Relaxed structures from a DFT study of Cu at the Σ9 (221)[1-10] symmetric tilt grain boundary in fcc Ir

They can include metastable forms and reference structures, such as a clean host or a free molecule. Learned potentials proposed many of the starting structures, and made any amorphous part.

A periodic cell (CuIr151), relaxed in r2SCAN with the first 24 atoms held:
152
Lattice="5.4376 8.1564 0 -5.4376 8.1564 0 0 0 24.9579" pbc="T T T"
Ir -3.399 6.175 0.545
Ir -0.68 6.175 0.545
Ir 2.039 6.175 0.545
Ir -0.68 14.331 0.545
Ir -4.758 8.354 1.165
Ir -2.039 8.355 1.165
Ir 0.68 8.355 1.165
Ir 3.399 8.355 1.165
Ir -0.68 2.534 1.722
Ir -3.399 10.689 1.722
Ir -0.68 10.69 1.722
Ir 2.039 10.69 1.722
Ir -2.039 6.612 23.236
Ir 0.68 6.612 23.236
Ir 3.399 6.612 23.236
Ir 0.68 14.768 23.236
Ir -0.68 4.277 23.792
Ir 2.039 4.277 23.792
Ir -0.68 12.433 23.792
Ir 2.039 12.433 23.792
Ir 0.68 2.096 24.413
Ir -2.039 10.253 24.413
Ir 0.68 10.253 24.413
Ir 3.399 10.253 24.413
Ir -2.039 4.757 2.404
Ir 0.68 4.758 2.405
Ir -2.04 12.914 2.406
Ir 0.679 12.914 2.406
Ir -3.398 7.022 3.058
Ir -0.68 7.023 3.057
Ir 2.039 7.023 3.058
Ir -0.68 15.179 3.058
Ir 0.679 1.143 3.678
Ir -2.038 9.302 3.681
Ir 0.679 9.302 3.681
Ir 3.399 9.3 3.678
Ir -0.68 3.399 4.306
Ir 2.039 3.397 4.309
Ir -0.68 11.562 4.318
Ir 2.039 11.555 4.309
Ir -2.04 5.667 4.977
Ir 0.679 5.668 4.977
Ir 3.398 5.669 4.979
Ir 0.678 13.825 4.979
Ir -3.398 7.953 5.603
Ir -0.68 7.952 5.606
Ir 2.039 7.953 5.602
Ir 4.758 7.951 5.607
Ir 0.679 2.043 6.24
Ir 3.399 10.2 6.24
Ir -2.043 10.194 6.25
Ir 0.684 10.194 6.25
Ir -0.68 4.289 6.877
Ir 2.038 4.288 6.881
Ir -0.68 12.446 6.888
Ir 2.039 12.445 6.88
Ir -2.039 6.572 7.506
Ir 0.681 6.572 7.506
Ir 3.4 6.576 7.512
Ir 0.68 14.732 7.512
Ir -3.399 8.841 8.177
Ir -0.679 8.845 8.178
Ir 2.04 8.841 8.177
Ir 4.758 8.84 8.178
Ir 0.677 2.939 8.805
Ir -2.038 11.1 8.814
Ir 0.679 11.101 8.813
Ir 3.401 11.095 8.805
Ir -3.413 5.219 9.436
Ir -0.681 5.216 9.423
Ir 2.053 5.22 9.435
Ir -0.681 13.367 9.432
Ir -4.746 7.487 10.076
Ir -2.043 7.482 10.074
Ir 0.684 7.484 10.074
Ir 3.388 7.485 10.076
Ir -0.68 1.529 10.773
Ir -3.394 9.715 10.76
Ir -0.679 9.713 10.76
Ir 2.035 9.715 10.759
Ir -2.038 3.885 11.318
Ir 0.678 3.885 11.318
Ir 0.686 12.048 11.324
Ir -2.046 12.052 11.327
Ir -3.392 6.063 11.928
Ir -0.68 6.067 11.931
Ir 2.029 6.064 11.927
Cu -0.679 14.257 11.917
Ir 0.685 1.987 13.025
Ir -2.036 10.134 13.024
Ir 0.679 10.134 13.025
Ir 3.394 10.143 13.025
Ir -3.402 7.953 13.639
Ir -0.681 7.955 13.645
Ir 2.042 7.952 13.638
Ir 4.758 7.958 13.633
Ir -2.043 5.613 14.194
Ir 0.678 5.614 14.195
Ir 3.405 5.616 14.179
Ir 0.669 13.775 14.182
Ir -0.681 3.397 14.883
Ir 2.039 3.396 14.878
Ir -0.681 11.558 14.874
Ir 2.037 11.553 14.878
Ir 0.679 1.127 15.526
Ir -2.038 9.284 15.532
Ir 0.677 9.284 15.531
Ir 3.399 9.282 15.526
Ir -3.398 7.006 16.15
Ir -0.68 15.154 16.124
Ir -0.68 7.009 16.156
Ir 2.038 7.006 16.15
Ir -2.04 4.754 16.782
Ir 0.68 4.754 16.782
Ir -2.04 12.911 16.781
Ir 0.68 12.91 16.782
Ir -3.402 10.639 17.446
Ir -0.68 10.644 17.449
Ir 2.043 10.639 17.446
Ir -0.68 2.485 17.451
Ir -4.761 8.356 18.076
Ir -2.042 8.356 18.075
Ir 0.681 8.356 18.075
Ir 3.4 8.356 18.076
Ir -3.401 6.113 18.715
Ir -0.68 6.112 18.716
Ir 2.04 6.113 18.715
Ir -0.68 14.273 18.712
Ir -2.039 12.025 19.35
Ir -2.039 3.868 19.353
Ir 0.679 3.868 19.353
Ir 0.679 12.025 19.35
Ir -0.68 1.582 19.978
Ir -3.399 9.739 19.977
Ir -0.68 9.739 19.976
Ir 2.038 9.739 19.977
Ir -4.758 7.472 20.65
Ir -2.04 7.472 20.651
Ir 0.679 7.472 20.651
Ir 3.398 7.472 20.65
Ir -3.399 5.216 21.277
Ir -0.68 5.216 21.277
Ir 2.038 5.216 21.277
Ir -0.68 13.374 21.277
Ir 0.68 2.942 21.9
Ir -2.04 11.099 21.898
Ir 0.681 11.099 21.898
Ir 3.399 11.099 21.899
Ir -3.398 8.835 22.552
Ir -0.679 8.836 22.551
Ir 2.04 8.835 22.552
Ir 4.759 8.835 22.553

A slab (CuIr151), relaxed in r2SCAN with the first 24 atoms held:
152
Lattice="5.4376 8.1564 0 -5.4376 8.1564 0 0 0 36.75" pbc="T T F"
Ir -2.041 6.624 16.655
Ir 0.678 6.623 16.655
Ir 3.397 6.624 16.655
Ir 0.678 14.78 16.655
Ir -0.682 4.281 17.218
Ir 2.037 4.28 17.218
Ir -0.681 12.437 17.218
Ir 2.037 12.437 17.218
Ir 0.678 2.099 17.826
Ir -2.041 10.255 17.826
Ir 0.678 10.255 17.826
Ir 3.397 10.255 17.826
Ir -3.401 6.177 18.92
Ir -0.682 6.177 18.92
Ir 2.037 6.177 18.92
Ir -0.681 14.333 18.92
Ir -4.76 8.358 19.527
Ir -2.041 8.359 19.527
Ir 0.678 8.359 19.527
Ir 3.397 8.359 19.527
Ir -0.682 2.546 20.09
Ir -3.401 10.701 20.09
Ir -0.681 10.702 20.09
Ir 2.037 10.702 20.09
Ir 0.678 1.944 6.501
Ir -2.041 10.101 6.501
Ir 0.678 10.101 6.501
Ir 3.397 10.101 6.501
Ir -3.402 7.926 7.083
Ir -0.683 7.926 7.083
Ir 2.036 7.926 7.083
Ir 4.755 7.926 7.083
Ir -2.043 5.709 7.698
Ir 0.675 5.709 7.698
Ir 3.394 5.709 7.698
Ir 0.676 13.865 7.698
Ir -0.682 3.439 8.208
Ir 2.037 3.439 8.208
Ir -0.682 11.595 8.208
Ir 2.036 11.595 8.208
Ir 0.679 1.145 8.962
Ir -2.04 9.302 8.962
Ir 0.679 9.302 8.962
Ir 3.398 9.302 8.962
Ir -3.4 7.008 9.602
Ir -0.681 7.007 9.602
Ir 2.038 7.008 9.602
Ir -0.681 15.164 9.602
Ir -2.039 4.743 10.197
Ir 0.68 4.743 10.197
Ir -2.039 12.899 10.197
Ir 0.68 12.899 10.197
Ir -0.681 2.491 10.86
Ir -3.4 10.647 10.86
Ir -0.681 10.647 10.86
Ir 2.038 10.647 10.86
Ir -4.762 8.377 11.476
Ir -2.043 8.377 11.476
Ir 0.676 8.377 11.476
Ir 3.395 8.377 11.476
Ir -3.401 6.124 12.144
Ir -0.682 6.124 12.144
Ir 2.037 6.124 12.144
Ir -0.682 14.281 12.144
Ir -2.04 3.884 12.763
Ir 0.679 3.884 12.763
Ir -2.04 12.04 12.763
Ir 0.679 12.04 12.763
Ir -0.682 1.597 13.4
Ir -3.4 9.753 13.4
Ir -0.682 9.753 13.4
Ir 2.037 9.753 13.4
Ir -4.76 7.478 14.069
Ir -2.042 7.478 14.07
Ir 0.677 7.478 14.069
Ir 3.396 7.478 14.07
Ir -3.402 5.225 14.695
Ir -0.683 5.225 14.695
Ir 2.036 5.225 14.695
Ir -0.683 13.382 14.695
Ir 0.678 2.956 15.318
Ir -2.041 11.113 15.318
Ir 0.678 11.112 15.318
Ir 3.397 11.113 15.318
Ir -3.401 8.847 15.96
Ir -0.682 8.847 15.96
Ir 2.037 8.847 15.96
Ir 4.756 8.847 15.96
Ir -2.041 4.767 20.784
Ir 0.678 4.768 20.784
Ir -2.041 12.925 20.785
Ir 0.678 12.925 20.785
Ir -3.399 7.034 21.428
Ir -0.681 7.034 21.428
Ir 2.038 7.035 21.428
Ir -0.681 15.191 21.427
Ir 0.677 1.147 22.048
Ir -2.039 9.306 22.05
Ir 3.397 9.303 22.049
Ir 0.676 9.306 22.051
Ir -0.682 3.4 22.674
Ir 2.037 3.398 22.674
Ir -0.682 11.564 22.692
Ir 2.038 11.555 22.675
Ir -2.04 5.674 23.343
Ir 0.678 5.674 23.343
Ir 3.396 5.678 23.344
Ir 0.68 13.834 23.344
Ir -3.397 7.962 23.976
Ir -0.68 7.96 23.979
Ir 2.037 7.961 23.976
Ir 4.758 7.959 23.986
Ir 0.678 2.046 24.597
Ir -2.046 10.196 24.611
Ir 0.683 10.197 24.611
Ir 3.397 10.203 24.597
Ir -0.682 4.296 25.267
Ir 2.037 4.299 25.268
Ir -0.682 12.452 25.258
Ir 2.036 12.455 25.268
Ir -2.038 6.568 25.883
Ir 0.679 6.568 25.883
Ir 3.399 6.569 25.887
Ir 0.679 14.725 25.887
Ir -3.396 8.815 26.545
Ir 2.039 8.815 26.545
Ir 4.759 8.819 26.547
Ir -0.678 8.824 26.554
Ir 0.679 2.925 27.139
Ir -2.036 11.091 27.146
Ir 0.676 11.091 27.147
Ir 3.399 11.08 27.138
Ir -3.407 5.227 27.789
Ir -0.68 5.219 27.775
Ir 2.048 5.226 27.789
Ir -0.68 13.381 27.786
Ir -4.754 7.51 28.521
Ir -2.044 7.522 28.525
Ir 0.682 7.523 28.524
Ir 3.393 7.511 28.522
Ir -0.682 1.613 29.04
Ir -3.398 9.795 29.049
Ir 2.032 9.794 29.049
Ir -0.682 9.801 29.052
Ir -2.041 3.834 29.658
Ir 0.68 3.834 29.659
Ir -2.051 12.014 29.652
Ir 0.69 12.012 29.653
Ir -3.359 6.02 30.232
Ir -0.68 6.017 30.233
Ir 1.999 6.021 30.233
Cu -0.681 14.194 30.246

A slab (CuIr152), relaxed in r2SCAN with the first 24 atoms held:
153
Lattice="5.4376 8.1564 0 -5.4376 8.1564 0 0 0 36.75" pbc="T T F"
Ir -2.041 6.624 16.655
Ir 0.678 6.623 16.655
Ir 3.397 6.624 16.655
Ir 0.678 14.78 16.655
Ir -0.682 4.281 17.218
Ir 2.037 4.28 17.218
Ir -0.681 12.437 17.218
Ir 2.037 12.437 17.218
Ir 0.678 2.099 17.826
Ir -2.041 10.255 17.826
Ir 0.678 10.255 17.826
Ir 3.397 10.255 17.826
Ir -3.401 6.177 18.92
Ir -0.682 6.177 18.92
Ir 2.037 6.177 18.92
Ir -0.681 14.333 18.92
Ir -4.76 8.358 19.527
Ir -2.041 8.359 19.527
Ir 0.678 8.359 19.527
Ir 3.397 8.359 19.527
Ir -0.682 2.546 20.09
Ir -3.401 10.701 20.09
Ir -0.681 10.702 20.09
Ir 2.037 10.702 20.09
Ir 0.678 1.944 6.501
Ir -2.041 10.101 6.501
Ir 0.678 10.101 6.501
Ir 3.397 10.101 6.501
Ir -3.401 7.926 7.083
Ir -0.682 7.926 7.083
Ir 2.036 7.926 7.083
Ir 4.755 7.926 7.083
Ir -2.043 5.709 7.699
Ir 0.676 5.709 7.699
Ir 3.394 5.709 7.699
Ir 0.676 13.865 7.699
Ir -0.682 3.438 8.208
Ir 2.037 3.438 8.208
Ir -0.682 11.595 8.208
Ir 2.037 11.595 8.208
Ir 0.679 1.145 8.962
Ir -2.04 9.302 8.962
Ir 0.679 9.302 8.962
Ir 3.398 9.302 8.962
Ir -3.4 7.007 9.602
Ir -0.681 7.007 9.602
Ir 2.038 7.007 9.602
Ir -0.681 15.164 9.602
Ir -2.039 4.743 10.197
Ir 0.68 4.742 10.197
Ir -2.039 12.899 10.197
Ir 0.68 12.899 10.197
Ir -0.681 2.491 10.86
Ir -3.4 10.647 10.86
Ir -0.681 10.647 10.86
Ir 2.038 10.647 10.86
Ir -4.761 8.377 11.476
Ir -2.043 8.377 11.476
Ir 0.676 8.377 11.476
Ir 3.395 8.377 11.476
Ir -3.401 6.124 12.144
Ir -0.682 6.124 12.144
Ir 2.037 6.124 12.144
Ir -0.682 14.281 12.144
Ir -2.04 3.884 12.763
Ir 0.679 3.884 12.763
Ir -2.04 12.04 12.763
Ir 0.679 12.04 12.763
Ir -0.682 1.597 13.4
Ir -3.4 9.753 13.4
Ir -0.682 9.753 13.4
Ir 2.037 9.753 13.4
Ir -4.76 7.478 14.07
Ir -2.042 7.478 14.07
Ir 0.677 7.478 14.07
Ir 3.396 7.478 14.07
Ir -3.401 5.225 14.695
Ir -0.683 5.225 14.695
Ir 2.036 5.225 14.695
Ir -0.682 13.381 14.695
Ir 0.678 2.956 15.318
Ir -2.04 11.113 15.318
Ir 0.678 11.112 15.318
Ir 3.397 11.113 15.318
Ir -3.401 8.847 15.96
Ir -0.682 8.847 15.961
Ir 2.037 8.847 15.961
Ir 4.756 8.847 15.96
Ir -2.04 4.768 20.784
Ir 0.678 4.769 20.786
Ir -2.042 12.925 20.784
Ir 0.678 12.923 20.778
Ir -3.401 7.034 21.432
Ir -0.681 7.035 21.428
Ir 2.038 7.035 21.428
Ir -0.68 15.19 21.432
Ir 0.678 1.147 22.051
Ir -2.042 9.305 22.051
Ir 0.678 9.306 22.05
Ir 3.397 9.305 22.051
Ir -0.681 3.401 22.678
Ir 2.037 3.4 22.677
Ir -0.681 11.562 22.676
Ir 2.037 11.562 22.676
Ir -2.038 5.676 23.347
Ir 0.679 5.675 23.346
Ir 3.395 5.676 23.346
Ir 0.678 13.829 23.342
Ir -3.397 7.96 23.982
Ir -0.679 7.963 23.983
Ir 2.038 7.963 23.983
Ir 4.756 7.96 23.981
Ir 0.679 2.047 24.603
Ir -2.039 10.206 24.602
Ir 0.679 10.206 24.599
Ir 3.396 10.206 24.602
Ir -0.681 4.298 25.273
Ir 2.035 4.298 25.273
Ir -0.68 12.459 25.261
Ir 2.035 12.459 25.261
Ir -2.035 6.57 25.89
Ir 0.679 6.57 25.887
Ir 3.393 6.57 25.89
Ir 0.679 14.725 25.891
Ir -3.393 8.828 26.545
Ir -0.678 8.828 26.547
Ir 2.041 8.828 26.547
Ir 4.755 8.829 26.545
Ir -2.043 11.085 27.148
Ir 0.68 11.089 27.149
Ir 3.402 11.085 27.149
Ir 0.68 2.92 27.159
Ir -3.389 5.213 27.785
Ir -0.675 5.215 27.787
Ir 2.036 5.215 27.786
Ir -0.687 13.369 27.784
Ir -4.759 7.482 28.427
Ir -2.023 7.515 28.528
Ir 0.678 7.522 28.536
Ir 3.38 7.514 28.526
Ir -0.683 1.619 29.088
Ir -3.398 9.776 29.09
Ir -0.682 9.791 29.05
Ir 2.037 9.791 29.05
Ir -2.045 3.854 29.665
Ir 0.679 3.855 29.677
Ir -2.035 12.011 29.666
Ir 0.678 12.026 29.671
Ir -0.681 6.031 30.244
Ir 2.04 6.031 30.243
Ir -3.401 6.055 30.26
Ir -0.678 14.211 30.261
Cu -4.758 8.266 30.77

A slab (CuIr151), relaxed in r2SCAN with the first 24 atoms held:
152
Lattice="5.4376 8.1564 0 -5.4376 8.1564 0 0 0 36.75" pbc="T T F"
Ir -2.041 6.624 16.655
Ir 0.678 6.623 16.655
Ir 3.397 6.624 16.655
Ir 0.678 14.78 16.655
Ir -0.682 4.281 17.218
Ir 2.037 4.28 17.218
Ir -0.681 12.437 17.218
Ir 2.037 12.437 17.218
Ir 0.678 2.099 17.826
Ir -2.041 10.255 17.826
Ir 0.678 10.255 17.826
Ir 3.397 10.255 17.826
Ir -3.401 6.177 18.92
Ir -0.682 6.177 18.92
Ir 2.037 6.177 18.92
Ir -0.681 14.333 18.92
Ir -4.76 8.358 19.527
Ir -2.041 8.359 19.527
Ir 0.678 8.359 19.527
Ir 3.397 8.359 19.527
Ir -0.682 2.546 20.09
Ir -3.401 10.701 20.09
Ir -0.681 10.702 20.09
Ir 2.037 10.702 20.09
Ir 0.674 1.946 6.5
Ir -2.045 10.102 6.5
Ir 0.674 10.102 6.5
Ir 3.393 10.102 6.5
Ir -3.406 7.927 7.083
Ir -0.687 7.927 7.083
Ir 2.032 7.927 7.082
Ir 4.751 7.927 7.083
Ir -2.048 5.71 7.698
Ir 0.671 5.71 7.698
Ir 3.39 5.71 7.698
Ir 0.671 13.867 7.698
Ir -0.687 3.44 8.207
Ir 2.032 3.44 8.207
Ir -0.686 11.597 8.207
Ir 2.032 11.597 8.207
Ir 0.675 1.147 8.961
Ir -2.044 9.303 8.961
Ir 0.675 9.303 8.961
Ir 3.394 9.303 8.961
Ir -3.404 7.009 9.601
Ir -0.685 7.009 9.601
Ir 2.034 7.009 9.601
Ir -0.685 15.165 9.601
Ir -2.043 4.744 10.196
Ir 0.676 4.744 10.196
Ir -2.042 12.9 10.196
Ir 0.676 12.9 10.196
Ir -0.685 2.492 10.859
Ir -3.404 10.649 10.859
Ir -0.685 10.649 10.859
Ir 2.034 10.649 10.859
Ir -4.765 8.378 11.475
Ir -2.046 8.378 11.475
Ir 0.673 8.378 11.475
Ir 3.392 8.378 11.475
Ir -3.403 6.125 12.144
Ir -0.685 6.125 12.144
Ir 2.034 6.125 12.144
Ir -0.685 14.282 12.144
Ir -2.043 3.884 12.762
Ir 0.676 3.885 12.762
Ir -2.042 12.041 12.763
Ir 0.676 12.041 12.762
Ir -0.684 1.597 13.4
Ir -3.403 9.754 13.4
Ir -0.684 9.754 13.4
Ir 2.035 9.754 13.4
Ir -4.762 7.478 14.069
Ir -2.044 7.479 14.069
Ir 0.675 7.479 14.069
Ir 3.394 7.478 14.069
Ir -3.403 5.225 14.695
Ir -0.684 5.225 14.695
Ir 2.035 5.225 14.695
Ir -0.684 13.382 14.695
Ir 0.677 2.956 15.317
Ir -2.042 11.113 15.318
Ir 0.677 11.112 15.317
Ir 3.396 11.113 15.317
Ir -3.402 8.847 15.96
Ir -0.683 8.847 15.96
Ir 2.036 8.847 15.96
Ir 4.755 8.847 15.96
Ir -2.041 4.768 20.787
Ir 0.678 4.77 20.785
Ir -2.041 12.924 20.782
Ir 0.678 12.926 20.785
Ir -3.399 7.034 21.429
Ir -0.681 7.035 21.429
Ir 2.039 7.034 21.426
Ir -0.681 15.19 21.425
Ir 0.678 1.147 22.048
Ir 0.677 9.303 22.048
Ir 3.397 9.303 22.049
Ir -2.042 9.301 22.062
Ir -0.681 3.399 22.674
Ir 2.037 3.398 22.672
Ir -0.681 11.555 22.673
Ir 2.037 11.556 22.675
Ir -2.04 5.674 23.343
Ir 0.678 5.674 23.343
Ir 3.398 5.671 23.342
Ir 0.679 13.831 23.342
Ir -3.404 7.955 23.994
Ir -0.674 7.955 23.994
Ir 2.041 7.962 23.978
Ir 4.757 7.961 23.979
Ir 0.681 2.046 24.599
Ir -2.039 10.201 24.601
Ir 0.676 10.203 24.599
Ir 3.398 10.202 24.599
Ir -0.68 4.298 25.271
Ir 2.037 4.297 25.264
Ir -0.681 12.454 25.265
Ir 2.037 12.454 25.27
Ir -2.039 6.566 25.891
Ir 0.676 6.57 25.879
Ir 3.398 6.566 25.872
Ir 0.684 14.726 25.879
Ir 2.042 8.821 26.542
Ir 4.76 8.821 26.542
Ir -3.393 8.824 26.551
Ir -0.682 8.825 26.551
Ir 0.694 2.93 27.147
Ir 0.666 11.088 27.145
Ir 3.399 11.086 27.139
Ir -2.038 11.111 27.167
Ir -3.403 5.232 27.782
Ir -0.673 5.233 27.782
Ir 2.05 5.225 27.778
Ir -0.69 13.381 27.778
Ir -2.04 7.533 28.541
Ir 3.397 7.483 28.512
Ir -4.757 7.532 28.557
Ir 0.677 7.532 28.554
Ir -0.683 1.622 29.041
Ir -3.427 9.784 29.044
Ir -0.655 9.783 29.045
Ir 2.039 9.779 29.042
Ir 0.659 3.85 29.647
Ir 0.698 12.007 29.646
Ir -2.04 3.844 29.659
Cu -2.04 11.896 29.789
Ir -3.4 6.023 30.245
Ir -0.676 6.023 30.244
Ir 2.067 5.972 30.217
Ir -0.707 14.129 30.218
